Relaxed surfaces of Ba2CrS4 (P21/m)

Miller indices refer to the conventional cell with roughly a = 6.9 Å, b = 6.8 Å, c = 8.7 Å, beta = 108.5°. A slab's termination, or an adsorbate's site, needn't be the most stable one. Unless it was free, the lattice is the bulk crystal's, which may come from another functional.

A (10-1) slab (8 Ba, 4 Cr and 16 S atoms, net moment 8 μB), relaxed in r2SCAN with the first 14 atoms held:
28
Lattice="6.7078 0 0 0 9.3023 0 0 0 26.0354" pbc="T T F"
Ba 1.677 5.205 6.829
S 1.677 2.106 7.058
S 0.032 7.804 7.283
S 3.322 7.804 7.283
Ba 5.031 1.204 7.512
S 5.031 4.646 7.484
Cr 5.031 6.772 8.09
Cr 1.677 2.43 9.201
S 1.677 4.523 9.875
Ba 1.677 7.939 10.078
S 0.006 1.432 10.152
S 3.348 1.432 10.152
S 5.031 7.178 10.264
Ba 5.031 4.1 10.694
Ba 1.677 2.417 12.846
S 1.673 8.644 13.282
S 3.36 5.083 13.381
S 6.705 5.087 13.38
Ba 5.034 7.881 13.475
S 5.032 1.993 13.659
Cr 5.034 4.089 14.332
Cr 1.677 9.052 15.455
Ba 1.679 5.32 16.026
S 1.675 1.879 16.058
S 3.387 8.021 16.268
S 6.678 8.021 16.267
S 5.035 4.415 16.473
Ba 5.031 1.318 16.71
